Relaxed structures from a DFT study of an O vacancy near the interface of amorphous Al2O3 on amorphous InGa3Zn2O8

They can include metastable forms and reference structures, such as a clean host or a free molecule. Learned potentials proposed many of the starting structures, and made any amorphous part.

A periodic cell (Al52Ga30In10O157Zn20, charge -1, net moment 1 μB), relaxed in r2SCAN:
269
Lattice="11 0 0 0 11 0 0 0 25.3497" pbc="T T T"
Ga 8.367 3.945 0.23
O 7.87 9.379 0.21
O 0.276 9.898 0.278
In 2.502 3.904 0.461
Zn 7.599 0.336 0.75
Zn 3.581 0.672 0.693
O 5.579 7.202 0.692
Ga 9.581 9.085 0.942
Ga 5.531 5.245 0.966
Ga 3.439 7.36 1.007
O 3.675 5.48 1.149
O 5.77 3.196 1.203
O 8.948 5.497 1.156
O 1.514 7.732 1.193
In -0.001 6.186 1.293
O 8.989 2.846 1.582
O 2.978 2.282 1.688
Zn 10.934 2.841 1.73
O 3.29 10.09 1.729
O 0.349 0.958 1.766
Zn 1.43 9.723 1.921
O 8.986 10.551 2.139
O 6.281 0.354 2.193
O 0.807 4.439 2.344
O 9.882 7.809 2.347
Ga 6.059 2.105 2.619
O 6.005 5.532 2.793
Zn 8.304 6.446 2.776
O 3.927 7.825 2.791
O 7.234 8.033 3.071
Ga 10.291 0.35 3.202
Zn 8.733 3.721 3.256
Ga 5.616 7.302 3.365
Ga 2.843 2.006 3.478
Ga 3.836 9.848 3.465
In 7.285 10.036 3.527
O 0.411 9.836 3.639
O 4.669 2.538 3.868
O 7.336 2.488 3.888
Zn 4.785 4.576 3.903
O 0.954 6.695 3.86
Ga 10.74 8.075 3.99
O 2.862 0.333 4.134
Ga 1.291 4.787 4.114
O 10.068 1.895 4.255
O 8.746 5.282 4.291
Zn 2.795 7.131 4.346
O 5.403 9.773 4.432
O 1.789 2.933 4.617
O 3.126 5.213 4.667
O 8.748 10.711 4.907
O 2.932 8.915 5.064
Ga 8.36 1.566 5.164
O 5.149 7.242 5.181
Zn 1.623 10.409 5.232
Ga 5.499 2.463 5.576
O 5.95 4.26 5.601
O 10.098 8.017 5.674
Zn 10.796 2.833 5.925
O 0.562 4.678 5.87
O 6.678 1.124 5.995
Ga 4.577 8.867 6.019
In 7.873 5.012 6.215
Zn 4.855 5.828 6.388
O 8.802 2.879 6.471
In 2.461 3.814 6.604
Zn 10.833 6.345 6.63
In 9.286 9.655 6.741
O 4.093 2.406 6.776
O 0.63 10.304 6.811
O 4.557 10.469 7.063
O 7.216 9.233 7.244
Ga 6.352 10.836 7.29
O 1.04 2.382 7.522
O 9.258 5.762 7.487
O 1.441 7.03 7.529
O 6.379 6.033 7.613
O 3.714 5.069 7.734
O 4.29 8.086 7.813
Ga 0.974 8.728 7.848
O 9.054 0.321 8.115
Zn 1.494 0.435 8.263
Ga 4.542 1.952 8.492
In 8.149 2.254 8.458
O 10.22 8.824 8.512
O 6.239 1.18 8.625
Zn 3.035 6.709 8.687
In 6.282 7.849 8.737
Ga 3.937 9.819 8.796
Ga 5.53 4.848 8.935
O 2.114 9.561 8.989
O 7.211 4.029 9.073
O 3.365 0.741 9.171
Ga 0.438 2.777 9.268
Zn 8.884 5.181 9.26
O 9.714 3.299 9.519
O 4.595 3.338 9.695
O 5.576 9.664 9.742
O 1.715 3.986 9.848
Ga 9.72 0.01 9.855
O 0.349 0.97 9.893
O 4.908 6.33 9.909
O 7.876 7.251 9.948
Ga 9.59 7.911 9.951
O 10.247 6.27 10.376
Zn 6.455 0.282 10.451
O 8.274 1.07 10.545
O 2.377 7.052 10.769
Ga 3.143 3.282 10.883
O 9.761 9.498 11.018
Zn 2.91 0.823 11.106
In 0.926 5.451 11.213
O 3.277 9.946 11.481
In 9.156 2.687 11.623
Zn 7.714 6.291 11.659
Ga 4.236 6.498 11.652
O 5.377 0.955 11.973
O 10.997 3.59 11.997
O 3.432 4.761 12.017
Ga 2.212 8.538 11.987
O 8.147 4.49 12.129
O 5.965 6.924 12.344
Zn 4.739 10.156 12.633
Ga 0.995 1.366 12.719
O 10.16 1.119 12.798
Ga 9.835 9.103 12.84
O 0.586 8.271 12.943
O 8.463 7.823 12.974
O 3.511 7.642 13.06
Ga 6.111 1.933 13.315
O 0.771 5.594 13.325
O 1.606 10.799 13.426
O 7.945 2.156 13.629
O 5.917 3.721 13.643
Ga 6.727 8.082 13.563
Zn 4.054 4.211 13.712
O 6.294 9.925 13.744
Al 0.149 4.011 13.761
Al 7.797 4.089 13.809
O 1.308 2.667 13.967
Al 0.714 7.042 14.25
O 9.639 10.018 14.427
Ga 9.393 0.966 14.54
O 9.528 4.042 14.55
O 7.46 5.606 14.777
Al 3.715 7.525 14.88
O 5.449 1.359 15.034
O 4.167 5.718 15.031
O 5.765 7.592 15.12
O 3.383 9.359 15.098
Al 1.95 10.459 15.072
O 2.065 6.84 15.312
O 10.324 7.271 15.28
Al 6.393 10.862 15.286
O 3.266 3.43 15.458
Al 5.846 5.767 15.634
Al 8.779 6.47 15.682
O 7.993 0.37 15.85
Al 1.473 2.479 15.752
O 0.816 4.255 15.823
Al 2.497 5.125 15.83
O 10.516 1.893 15.864
Al 9.95 8.981 15.907
O 2.296 0.925 15.989
O 0.666 9.633 16.037
Al 4.77 2.696 16.109
O 8.27 8.191 16.076
Al 9.85 3.574 16.338
O 5.826 4.104 16.464
O 5.747 9.799 16.505
Al 6.606 8.204 16.741
Al 4.071 9.392 16.749
O 8.138 2.867 16.929
O 9.017 5.182 16.904
O 4.052 7.667 16.985
O 6.689 6.356 17.189
Al 8.012 1.2 17.434
Al 7.353 4.408 17.352
O 4.369 1.932 17.615
O 2.617 5.29 17.58
O 1.606 2.559 17.732
O 2.919 10.208 17.67
Al 1.167 9.624 17.764
Al 2.735 1.031 17.885
Al 2.9 6.966 18.126
O 10.245 9.115 18.121
O 10.39 3.479 18.172
O 1.454 7.959 18.23
O 6.595 0.611 18.311
Al 1.253 4.326 18.337
O 9.417 0.816 18.445
Al 10.982 1.807 18.505
O 6.91 8.536 18.462
O 0.944 0.219 18.568
O 0.188 5.734 18.578
Al 9.533 5.056 18.948
Al 7.312 6.826 18.929
Al 10.811 7.441 18.954
O 7.585 4.768 19.074
O 9.057 6.86 19.079
Al 5.199 1.562 19.185
Al 9.527 10.262 19.338
Al 6.442 10.061 19.39
O 3.459 0.958 19.646
O 4.778 9.356 19.625
O 3.527 6.788 19.748
O 6.032 2.906 20.117
O 1.952 4.241 20.057
O 6.023 6.432 20.084
O 0.537 1.916 20.225
O 8.032 10.101 20.218
Al 1.054 0.167 20.466
Al 6.209 4.693 20.528
O 5.766 0.462 20.602
Al 4.969 7.833 20.619
O 2.172 9.757 20.583
O 9.86 4.699 20.672
O 0.252 7.506 20.674
Al 3.852 10.491 20.659
Al 3.008 5.494 20.809
O 10.507 10.345 20.77
Al 1.369 3.033 21.247
O 4.433 4.594 21.376
Al 6.634 1.806 21.481
Al 0.109 5.836 21.54
Al 1.795 8.163 21.532
O 6.327 8.598 21.561
O 1.869 6.253 21.915
O 3.661 8.197 21.871
Al 7.682 9.576 21.884
O 8.317 2.347 21.968
O 7.255 4.881 22.026
Al 8.941 4.213 22.146
O 1.081 0.426 22.262
O 2.754 2.455 22.25
O 0.483 3.986 22.403
O 3.984 10.936 22.471
Al 10.697 10.193 22.594
Al 4.194 3.402 22.672
O 9.169 9.063 22.712
O 7.163 0.113 22.825
O 5.686 2.464 22.838
O 9.838 6.048 22.76
Al 2.553 0.829 23.047
O 0.892 8.843 23.034
Al 6.64 5.776 23.443
O 5.064 6.386 23.387
Al 8.508 1.366 23.467
Al 4.276 7.907 23.477
Al 5.439 10.815 23.527
Al 9.312 7.485 23.562
O 10.012 0.48 23.87
O 9.31 3.771 23.937
O 7.635 7.127 24.035
Al 0.08 3.962 24.088
O 5.455 9.146 24.119
O 4.087 3.498 24.43
O 2.95 8.023 24.629
O 2.143 0.55 24.698
Al 5.743 2.598 24.778
O 6.69 4.597 24.829
Al 1.121 8.397 24.79
O 5.136 0.875 24.894
O 7.559 1.905 24.867
O 0.952 5.167 25.015
O 10.337 7.705 24.994
O 0.548 2.59 25.093
Al 6.645 8.217 25.072
Al 0.437 0.75 25.25

A periodic cell (Al52Ga30In10O157Zn20), relaxed in r2SCAN:
269
Lattice="11 0 0 0 11 0 0 0 25.3497" pbc="T T T"
Ga 8.354 3.915 0.24
O 7.862 9.367 0.223
O 0.27 9.891 0.288
In 2.499 3.89 0.455
Zn 7.575 0.319 0.735
Zn 3.582 0.654 0.681
O 5.583 7.195 0.72
Ga 9.575 9.07 0.943
Ga 5.527 5.234 0.967
Ga 3.431 7.342 1.006
O 5.778 3.179 1.213
O 3.671 5.464 1.158
O 8.941 5.465 1.173
O 1.505 7.715 1.195
In 10.984 6.173 1.274
O 8.963 2.819 1.613
O 2.982 2.267 1.682
Zn 10.91 2.843 1.716
O 3.285 10.079 1.73
O 0.344 0.963 1.767
Zn 1.43 9.692 1.914
O 6.272 0.328 2.193
O 8.975 10.532 2.152
O 0.789 4.432 2.341
O 9.869 7.783 2.346
Ga 6.043 2.076 2.62
O 5.995 5.506 2.802
Zn 8.299 6.405 2.791
O 3.916 7.807 2.795
O 7.239 7.993 3.109
Ga 10.29 0.341 3.181
Zn 8.687 3.675 3.282
Ga 5.607 7.278 3.356
Ga 2.831 1.98 3.464
Ga 3.833 9.828 3.462
In 7.278 10.004 3.513
O 0.39 9.811 3.623
O 7.293 2.427 3.938
O 4.655 2.512 3.873
Zn 4.776 4.548 3.904
O 0.951 6.68 3.877
Ga 10.723 8.049 3.985
O 2.855 0.312 4.134
Ga 1.276 4.773 4.103
O 10.035 1.843 4.279
O 8.721 5.232 4.317
Zn 2.793 7.106 4.351
O 5.398 9.752 4.428
O 1.771 2.909 4.598
O 3.116 5.178 4.679
O 8.696 10.663 4.94
O 2.922 8.893 5.065
Ga 8.34 1.509 5.205
O 5.127 7.215 5.178
Zn 1.6 10.369 5.189
Ga 5.515 2.426 5.566
O 5.938 4.233 5.609
O 10.06 7.968 5.661
Zn 10.762 2.826 5.9
O 0.548 4.647 5.858
Ga 4.571 8.842 6.012
O 6.676 1.108 6.093
In 7.847 4.965 6.241
Zn 4.844 5.809 6.394
O 8.79 2.834 6.5
In 2.462 3.785 6.56
Zn 10.79 6.298 6.617
In 9.237 9.602 6.737
O 0.556 10.249 6.738
O 4.097 2.39 6.764
O 4.54 10.431 7.054
O 7.19 9.192 7.266
Ga 6.321 10.79 7.368
O 1.011 2.354 7.479
O 9.242 5.692 7.51
O 1.418 6.984 7.487
O 6.354 5.997 7.632
O 3.701 5.025 7.733
O 4.261 8.042 7.813
Ga 0.93 8.676 7.787
O 9.042 0.282 8.141
Zn 1.452 0.413 8.082
Ga 4.516 1.924 8.483
In 8.109 2.199 8.487
O 10.187 8.753 8.472
O 6.2 1.145 8.694
Zn 2.995 6.665 8.668
In 6.242 7.809 8.758
Ga 3.892 9.777 8.778
Ga 5.483 4.801 8.941
O 2.06 9.549 8.896
O 3.278 0.724 9.051
O 7.167 3.978 9.061
Ga 0.414 2.74 9.221
Zn 8.832 5.137 9.291
O 9.695 3.232 9.542
O 4.536 3.284 9.713
O 5.553 9.663 9.681
O 0.39 0.91 9.842
O 1.677 3.943 9.826
O 4.884 6.281 9.918
Ga 9.559 7.877 9.93
Ga 9.704 10.989 9.874
O 7.846 7.222 9.958
O 10.213 6.238 10.363
Zn 6.345 0.257 10.553
O 8.262 1.023 10.597
O 2.333 6.961 10.713
Zn 2.457 0.669 10.807
Ga 3.077 3.203 10.885
O 9.781 9.467 10.99
In 0.879 5.399 11.196
O 3.139 9.914 11.342
In 9.192 2.638 11.666
Zn 7.7 6.31 11.714
Ga 4.229 6.43 11.662
Ga 2.198 8.451 11.885
O 5.289 1.017 12.025
O 0.026 3.562 12.041
O 3.425 4.675 12.023
O 8.193 4.497 12.109
O 5.933 6.907 12.352
O 10.32 1.067 12.824
Ga 1.134 1.481 12.751
Ga 9.803 9.118 12.832
O 8.368 7.924 12.94
Zn 4.198 10.536 12.89
O 3.464 7.6 13.017
O 0.609 8.373 12.95
Ga 6.143 1.938 13.327
O 0.715 5.658 13.291
O 2.113 0.046 13.468
Ga 6.598 8.215 13.482
O 8.003 2.135 13.575
O 5.969 3.733 13.633
Zn 4.088 4.194 13.732
O 6.117 10.015 13.721
Al 0.172 4.066 13.812
Al 7.825 4.119 13.794
O 1.374 2.755 14.001
Al 0.728 7.101 14.233
O 9.661 10.038 14.423
Ga 9.437 0.975 14.546
O 9.534 4.037 14.549
O 7.487 5.635 14.756
Al 3.732 7.535 14.847
O 4.185 5.737 15.005
O 5.461 1.405 15.053
O 5.765 7.629 15.095
O 3.43 9.37 15.088
Al 2.033 10.514 15.126
O 2.079 6.867 15.291
O 10.329 7.313 15.255
Al 6.38 10.882 15.272
O 3.29 3.468 15.493
Al 5.871 5.804 15.605
Al 8.781 6.512 15.683
O 7.994 0.395 15.827
Al 1.507 2.536 15.787
O 0.825 4.308 15.804
Al 2.517 5.165 15.835
O 10.542 1.919 15.859
Al 9.967 9.012 15.92
O 2.317 0.981 16.04
O 0.701 9.681 16.002
Al 4.789 2.731 16.14
O 8.291 8.231 16.081
Al 9.843 3.59 16.344
O 5.842 4.144 16.451
O 5.766 9.823 16.513
Al 6.631 8.233 16.73
Al 4.102 9.386 16.764
O 8.14 2.886 16.919
O 9.029 5.207 16.891
O 4.063 7.668 16.991
O 6.714 6.39 17.162
Al 7.364 4.439 17.339
Al 8.013 1.216 17.421
O 4.381 1.97 17.641
O 2.62 5.317 17.585
O 2.932 10.226 17.642
O 1.613 2.603 17.748
Al 1.181 9.651 17.748
Al 2.748 1.06 17.905
Al 2.907 6.987 18.136
O 10.256 9.145 18.076
O 10.388 3.499 18.168
O 1.459 7.985 18.217
O 6.604 0.632 18.312
O 9.425 0.831 18.428
Al 1.265 4.354 18.356
Al 10.986 1.83 18.506
O 6.915 8.554 18.458
O 0.963 0.243 18.56
O 0.195 5.754 18.578
Al 9.537 5.079 18.944
Al 7.318 6.846 18.921
Al 10.821 7.461 18.946
O 7.59 4.798 19.062
O 9.067 6.889 19.068
Al 5.215 1.582 19.197
Al 9.529 10.278 19.322
Al 6.449 10.079 19.385
O 4.783 9.371 19.622
O 3.468 0.97 19.653
O 3.523 6.806 19.761
O 6.046 2.925 20.126
O 1.953 4.259 20.073
O 6.027 6.45 20.078
O 0.539 1.926 20.224
O 8.04 10.112 20.213
Al 1.06 0.177 20.461
Al 6.217 4.712 20.529
O 5.778 0.477 20.608
Al 4.974 7.848 20.619
O 2.18 9.768 20.581
O 9.862 4.719 20.666
O 0.262 7.521 20.666
Al 3.859 10.503 20.662
Al 3.013 5.509 20.824
O 10.515 10.345 20.753
Al 1.367 3.042 21.252
O 4.439 4.608 21.387
Al 6.644 1.824 21.486
Al 0.109 5.853 21.533
Al 1.802 8.173 21.53
O 6.326 8.614 21.566
O 1.866 6.263 21.926
O 3.666 8.203 21.876
Al 7.689 9.586 21.877
O 8.327 2.355 21.977
O 7.262 4.89 22.029
Al 8.954 4.227 22.15
O 1.079 0.431 22.258
O 2.753 2.464 22.256
O 0.464 3.982 22.404
O 3.988 10.943 22.474
Al 10.7 10.194 22.583
Al 4.197 3.406 22.674
O 9.173 9.066 22.708
O 7.172 0.114 22.834
O 5.691 2.469 22.845
O 9.839 6.052 22.757
Al 2.552 0.833 23.044
O 0.894 8.848 23.035
O 5.066 6.388 23.416
Al 8.514 1.365 23.467
Al 6.641 5.769 23.45
Al 4.273 7.907 23.482
Al 5.445 10.809 23.524
Al 9.307 7.487 23.556
O 10.016 0.477 23.874
O 9.306 3.781 23.953
O 7.636 7.12 24.044
Al 0.075 3.96 24.089
O 5.45 9.143 24.13
O 4.087 3.49 24.436
O 2.946 8.018 24.636
O 2.139 0.547 24.696
Al 5.744 2.593 24.779
O 6.682 4.588 24.838
Al 1.117 8.391 24.786
O 5.15 0.865 24.9
O 7.568 1.906 24.874
O 0.957 5.16 25.014
O 10.331 7.699 24.994
O 0.542 2.587 25.099
Al 6.637 8.204 25.074
Al 0.433 0.744 25.246

A periodic cell (Al52Ga30In10O157Zn20), relaxed in r2SCAN:
269
Lattice="11 0 0 0 11 0 0 0 25.3497" pbc="T T T"
Ga 8.374 3.942 0.237
O 7.875 9.378 0.226
O 0.279 9.9 0.29
In 2.511 3.901 0.457
Zn 3.582 0.672 0.685
O 5.595 7.205 0.72
Zn 7.595 0.331 0.75
Ga 5.537 5.243 0.97
Ga 3.44 7.355 1.01
Ga 9.586 9.082 0.951
O 5.776 3.187 1.212
O 3.68 5.478 1.156
O 8.954 5.491 1.178
O 1.516 7.73 1.201
In 0.001 6.185 1.289
O 8.988 2.842 1.598
O 2.98 2.282 1.694
Zn 10.936 2.852 1.721
O 3.29 10.104 1.744
O 0.352 0.969 1.766
Zn 1.435 9.717 1.926
O 6.287 0.344 2.203
O 8.99 10.544 2.164
O 0.798 4.445 2.362
O 9.89 7.806 2.36
Ga 6.059 2.094 2.626
O 6.002 5.52 2.804
Zn 8.315 6.442 2.795
O 3.925 7.827 2.795
O 7.242 8.02 3.106
Ga 10.308 0.354 3.195
Zn 8.71 3.715 3.261
Ga 5.614 7.293 3.355
Ga 2.839 1.999 3.48
Ga 3.834 9.852 3.478
In 7.287 10.025 3.536
O 0.418 9.841 3.654
O 4.668 2.524 3.88
O 7.332 2.461 3.909
Zn 4.782 4.56 3.904
O 0.958 6.692 3.896
Ga 10.751 8.08 3.999
Ga 1.291 4.783 4.13
O 2.859 0.334 4.154
O 10.069 1.86 4.289
O 8.734 5.263 4.311
Zn 2.803 7.126 4.351
O 5.402 9.781 4.446
O 1.79 2.925 4.628
O 3.131 5.201 4.683
O 8.715 10.69 4.953
O 2.926 8.914 5.071
Ga 8.356 1.544 5.186
O 5.136 7.239 5.176
Zn 1.625 10.414 5.261
Ga 5.492 2.445 5.589
O 5.942 4.241 5.614
O 10.106 8.021 5.683
Zn 10.794 2.816 5.94
O 0.563 4.659 5.889
Ga 4.569 8.861 6.021
O 6.679 1.132 6.056
In 7.859 4.985 6.229
Zn 4.84 5.824 6.377
O 8.805 2.855 6.494
In 2.456 3.79 6.615
Zn 10.825 6.337 6.628
O 4.088 2.391 6.796
In 9.281 9.641 6.762
O 0.652 10.309 6.856
O 4.542 10.456 7.076
O 7.216 9.224 7.259
Ga 6.333 10.815 7.324
O 1.031 2.361 7.55
O 9.254 5.74 7.486
O 1.44 7.02 7.518
O 6.364 6.021 7.606
O 3.712 5.055 7.735
O 4.283 8.069 7.813
Ga 0.98 8.715 7.854
O 9.061 0.304 8.149
Zn 1.501 0.408 8.363
Ga 4.525 1.922 8.511
In 8.12 2.222 8.469
O 10.22 8.781 8.503
O 6.221 1.152 8.667
Zn 3.028 6.7 8.68
In 6.28 7.824 8.733
Ga 3.929 9.798 8.813
Ga 5.501 4.827 8.918
O 7.185 4.007 9.032
O 2.108 9.517 9.038
O 3.369 0.708 9.223
Ga 0.41 2.764 9.279
Zn 8.858 5.162 9.255
O 9.682 3.276 9.545
O 4.572 3.327 9.696
O 5.588 9.634 9.71
Ga 9.696 0.012 9.895
O 1.699 3.965 9.851
O 4.919 6.312 9.912
O 7.883 7.218 9.935
Ga 9.593 7.885 9.947
O 0.322 0.979 9.963
O 10.24 6.238 10.38
Zn 6.402 0.225 10.505
O 8.226 1.04 10.573
O 2.364 7.021 10.729
Ga 3.127 3.252 10.902
O 9.754 9.482 11.008
In 0.936 5.428 11.189
Zn 3.164 0.824 11.264
O 3.335 9.901 11.516
In 9.122 2.654 11.641
Zn 7.746 6.287 11.666
Ga 4.282 6.471 11.657
Ga 2.228 8.503 11.908
O 5.285 0.881 12.02
O 0.049 3.444 12.018
O 3.414 4.766 12.013
O 8.171 4.48 12.123
O 6.001 6.914 12.349
Ga 0.915 1.521 12.657
O 10.122 1.072 12.8
Ga 9.847 9.129 12.839
O 0.624 8.33 12.931
Zn 4.588 10.049 12.923
O 3.536 7.629 13.023
O 8.493 7.827 12.962
Ga 6.073 1.913 13.304
O 0.647 5.619 13.26
O 1.687 10.988 13.323
O 7.912 2.144 13.607
O 5.898 3.711 13.599
Ga 6.762 8.085 13.563
Zn 4.034 4.196 13.708
Al 0.147 4.026 13.801
Al 7.778 4.077 13.798
O 6.328 9.927 13.762
O 1.339 2.711 13.975
Al 0.695 7.062 14.207
O 9.648 10.016 14.439
O 9.508 4.014 14.541
Ga 9.398 0.959 14.555
O 7.463 5.61 14.751
Al 3.723 7.513 14.851
O 5.454 1.356 15.038
O 4.176 5.716 15.013
O 3.425 9.431 14.965
Al 1.944 10.532 14.973
O 5.766 7.598 15.101
O 2.066 6.831 15.23
O 10.335 7.283 15.275
Al 6.43 10.875 15.291
O 3.274 3.442 15.466
Al 5.853 5.773 15.616
Al 8.786 6.477 15.659
Al 1.49 2.501 15.751
O 0.812 4.287 15.777
Al 2.501 5.14 15.814
O 8.018 0.388 15.861
O 10.526 1.903 15.856
Al 9.968 8.987 15.933
O 2.307 0.942 15.967
O 8.268 8.191 16.049
O 0.713 9.649 15.965
Al 4.778 2.703 16.108
Al 9.835 3.574 16.338
O 5.842 4.107 16.436
O 5.758 9.806 16.488
Al 6.615 8.211 16.727
Al 4.072 9.432 16.659
O 8.139 2.877 16.935
O 9.014 5.192 16.885
O 3.987 7.706 16.892
O 6.673 6.365 17.177
Al 7.353 4.423 17.346
Al 8.019 1.216 17.447
O 4.378 1.947 17.614
O 2.609 5.32 17.558
O 2.947 10.222 17.628
O 1.616 2.581 17.71
Al 1.196 9.652 17.7
Al 2.748 1.043 17.872
O 10.235 9.143 18.031
Al 2.895 6.999 18.101
O 10.401 3.494 18.158
O 1.446 7.991 18.198
O 6.598 0.618 18.303
Al 1.263 4.344 18.337
O 9.43 0.832 18.443
O 6.91 8.543 18.446
O 0.965 0.229 18.536
Al 10.996 1.82 18.492
O 0.194 5.749 18.565
Al 9.538 5.074 18.938
Al 7.315 6.835 18.921
Al 10.819 7.458 18.93
O 7.593 4.792 19.064
O 9.065 6.884 19.053
Al 5.207 1.575 19.185
Al 9.534 10.266 19.31
Al 6.447 10.068 19.381
O 3.465 0.964 19.635
O 4.788 9.364 19.627
O 3.53 6.804 19.718
O 1.962 4.248 20.047
O 6.043 2.92 20.115
O 6.029 6.444 20.081
O 0.558 1.919 20.206
O 8.043 10.101 20.201
Al 1.071 0.168 20.445
Al 6.214 4.707 20.533
O 5.776 0.475 20.599
O 0.259 7.525 20.65
Al 4.978 7.845 20.616
O 2.191 9.762 20.577
O 9.863 4.718 20.661
O 10.526 10.335 20.737
Al 3.866 10.505 20.654
Al 3.017 5.51 20.791
Al 1.376 3.04 21.24
O 4.437 4.611 21.376
Al 6.643 1.82 21.482
Al 0.108 5.857 21.521
Al 1.804 8.171 21.522
O 6.334 8.606 21.562
O 1.867 6.259 21.894
O 3.669 8.18 21.87
Al 7.692 9.584 21.872
O 8.327 2.355 21.974
O 7.265 4.89 22.029
Al 8.956 4.224 22.147
O 1.086 0.429 22.244
O 2.76 2.463 22.248
O 0.473 3.981 22.394
O 3.992 10.939 22.469
Al 10.708 10.196 22.574
Al 4.199 3.413 22.672
O 9.179 9.071 22.702
O 7.171 0.116 22.822
O 5.693 2.476 22.84
O 9.848 6.062 22.751
Al 2.556 0.833 23.037
O 0.898 8.846 23.03
O 5.073 6.384 23.419
Al 8.514 1.361 23.465
Al 6.652 5.776 23.452
Al 4.28 7.904 23.48
Al 5.446 10.811 23.525
Al 9.319 7.494 23.559
O 10.023 0.481 23.865
O 9.316 3.792 23.947
O 7.646 7.129 24.043
Al 0.087 3.966 24.084
O 5.459 9.143 24.125
O 4.093 3.497 24.434
O 2.953 8.024 24.636
O 2.144 0.551 24.691
Al 5.751 2.596 24.78
O 6.697 4.596 24.842
Al 1.124 8.401 24.79
O 5.146 0.872 24.896
O 7.572 1.904 24.871
O 0.962 5.165 25.02
O 10.34 7.708 24.997
O 0.552 2.593 25.095
Al 6.649 8.215 25.077
Al 0.44 0.751 25.245
